Relaxed surfaces of Y5In2O2 (Imma)

Miller indices refer to the conventional cell with roughly a = 6.8 Å, b = 18.7 Å, c = 6.8 Å. A slab's termination, or an adsorbate's site, needn't be the most stable one. Unless it was free, the lattice is the bulk crystal's, which may come from another functional.

A (010) slab (4 In, 4 O and 10 Y atoms), relaxed in RPBE with the first 8 atoms held:
18
Lattice="6.8193 0 0 0 6.8811 0 0 0 22.6111" pbc="T T F"
Y 1.705 5.161 6.381
Y 5.114 5.161 6.381
O 3.41 3.815 6.539
O 0 6.507 6.539
Y 0 0.394 8.531
Y 3.41 3.046 8.531
In 0 3.554 8.777
In 3.41 6.767 8.777
O 0 0.032 11.106
O 3.41 3.408 11.106
Y 1.705 5.161 11.06
Y 5.114 5.161 11.06
Y 1.705 1.72 11.245
Y 5.114 1.72 11.245
In 0 3.479 13.392
In 3.41 6.842 13.392
Y 3.41 3.503 13.624
Y 0 6.819 13.624

A (010) slab (4 In, 4 O and 10 Y atoms), relaxed in RPBE with the first 10 atoms held:
18
Lattice="6.8193 0 0 0 6.8811 0 0 0 22.6111" pbc="T T F"
Y 3.41 3.549 6.508
Y 0 6.773 6.508
In 0 3.478 6.727
In 3.41 6.844 6.727
Y 1.705 1.72 8.844
Y 5.114 1.72 8.844
O 0 0 8.99
O 3.41 3.441 8.99
Y 1.705 5.161 9.136
Y 5.114 5.161 9.136
In 0 3.549 11.396
In 3.41 6.777 11.393
Y 0 0.316 11.576
Y 3.41 3.129 11.578
O 3.41 3.833 13.595
O 0 6.498 13.595
Y 1.705 5.166 13.818
Y 5.114 5.166 13.818

A (011) slab (16 In, 16 O and 40 Y atoms), relaxed in RPBE:
72
Lattice="10.6125 0 0 -4.3819 12.9155 0 0 0 28.2307" pbc="T T F"
Y 6.131 2.087 8.106
O 8.137 2.764 8.052
Y 3.897 8.522 8.288
In 5.266 5.446 8.635
In 3.112 11.8 8.626
Y 9.418 1.395 9.183
Y 8.315 4.625 9.188
Y 7.297 7.812 9.205
Y 6.164 11.166 9.204
O 4.307 1.467 9.364
O 2.109 7.916 9.398
Y 2.185 0.755 9.809
Y -0.025 7.178 9.809
In 1.023 3.947 10.103
In -1.187 10.402 10.071
Y 5.352 0.012 10.783
Y 4.256 3.248 10.801
Y 3.093 6.447 10.894
O -2.184 6.479 10.944
Y 1.996 9.681 10.88
O -4.374 12.904 10.945
In 5.278 8.995 11.488
In 7.467 2.536 11.601
Y 6.279 5.735 12.091
Y 4.084 12.192 12.094
O 4.164 4.999 12.28
O 1.962 11.483 12.262
Y 0.123 1.864 12.44
Y -0.962 5.049 12.448
Y -3.145 11.526 12.45
Y -2.059 8.326 12.452
In 3.165 1.084 13.191
In 0.963 7.522 13.222
Y 2.518 4.416 13.621
Y 0.275 10.94 13.571
O 0.016 3.597 14.121
O -2.167 10.075 14.11
Y 5.944 9.256 14.61
Y 8.186 2.733 14.66
In 7.499 6.151 15.009
In 5.296 12.588 15.04
Y 0.994 2.146 15.781
Y -0.092 5.346 15.779
Y -1.189 8.624 15.782
Y -2.274 11.808 15.79
O 6.5 2.189 15.968
O 4.298 8.673 15.951
Y 4.378 1.48 16.137
Y 2.183 7.938 16.139
In 0.995 11.137 16.629
In 3.184 4.677 16.742
O 2.223 0.769 17.285
O 0.033 7.194 17.287
Y 5.369 7.225 17.336
Y 7.492 0.744 17.448
Y 6.466 3.991 17.351
Y 4.206 10.424 17.43
In -3.174 9.726 18.127
In -0.964 3.27 18.159
Y 0.046 0.002 18.421
Y -2.126 6.495 18.422
O 6.352 5.757 18.833
O 4.154 12.206 18.867
Y 2.297 2.506 19.026
Y 1.165 5.86 19.026
Y 0.146 9.047 19.043
Y -0.956 12.277 19.047
In 5.35 1.873 19.605
In 3.196 8.226 19.596
Y 4.564 5.15 19.942
Y 2.33 11.585 20.124
O 0.324 10.909 20.179

A (011) slab with N added as an adsorbate (16 In, 1 N, 16 O and 40 Y atoms), relaxed in RPBE with the first 51 atoms held:
73
Lattice="10.6125 0 0 -4.3819 12.9155 0 0 0 28.2307" pbc="T T F"
O 8.137 2.764 6.802
Y 6.131 2.087 6.856
Y 3.897 8.522 7.038
In 5.266 5.446 7.385
In 3.112 11.8 7.376
Y 9.418 1.395 7.933
Y 8.315 4.625 7.938
Y 7.297 7.812 7.955
Y 6.164 11.166 7.954
O 4.307 1.467 8.114
O 2.109 7.916 8.148
Y 2.185 0.755 8.559
Y -0.025 7.178 8.559
In -1.187 10.402 8.821
In 1.023 3.947 8.853
Y 5.352 0.012 9.533
Y 4.256 3.248 9.551
Y 3.093 6.447 9.644
Y 1.996 9.681 9.63
O -2.184 6.479 9.694
O -4.374 12.904 9.695
In 5.278 8.995 10.238
In 7.467 2.536 10.351
Y 6.279 5.735 10.841
Y 4.084 12.192 10.844
O 4.164 4.999 11.03
O 1.962 11.483 11.012
Y 0.123 1.864 11.19
Y -0.962 5.049 11.198
Y -2.059 8.326 11.202
Y -3.145 11.526 11.2
In 3.165 1.084 11.941
In 0.963 7.522 11.972
Y 0.275 10.94 12.321
Y 2.518 4.416 12.371
O 0.016 3.597 12.871
O -2.167 10.075 12.86
Y 8.186 2.733 13.41
Y 5.944 9.256 13.36
In 7.499 6.151 13.759
In 5.296 12.588 13.79
Y 0.994 2.146 14.531
Y -0.092 5.346 14.529
Y -1.189 8.624 14.532
Y -2.274 11.808 14.54
O 6.5 2.189 14.718
O 4.298 8.673 14.701
Y 4.378 1.48 14.887
Y 2.183 7.938 14.889
In 0.995 11.137 15.379
In 3.184 4.677 15.492
O 2.215 0.72 16.031
O 0.01 7.232 16.028
Y 7.5 0.734 16.171
Y 6.404 3.97 16.175
Y 5.311 7.199 16.156
Y 4.216 10.429 16.16
In -0.977 3.261 16.872
In -3.169 9.728 16.879
Y 0.063 0.012 17.186
Y -2.124 6.489 17.173
O 6.401 5.776 17.543
O 4.178 12.208 17.596
Y 0.169 9.067 17.788
Y -0.922 12.279 17.795
Y 2.346 2.609 17.912
Y 1.257 5.805 17.91
In 5.423 1.806 18.392
In 3.214 8.318 18.377
Y 4.528 5.14 18.948
O 0.344 10.914 18.926
Y 2.354 11.593 18.877
N 2.553 4.465 18.966
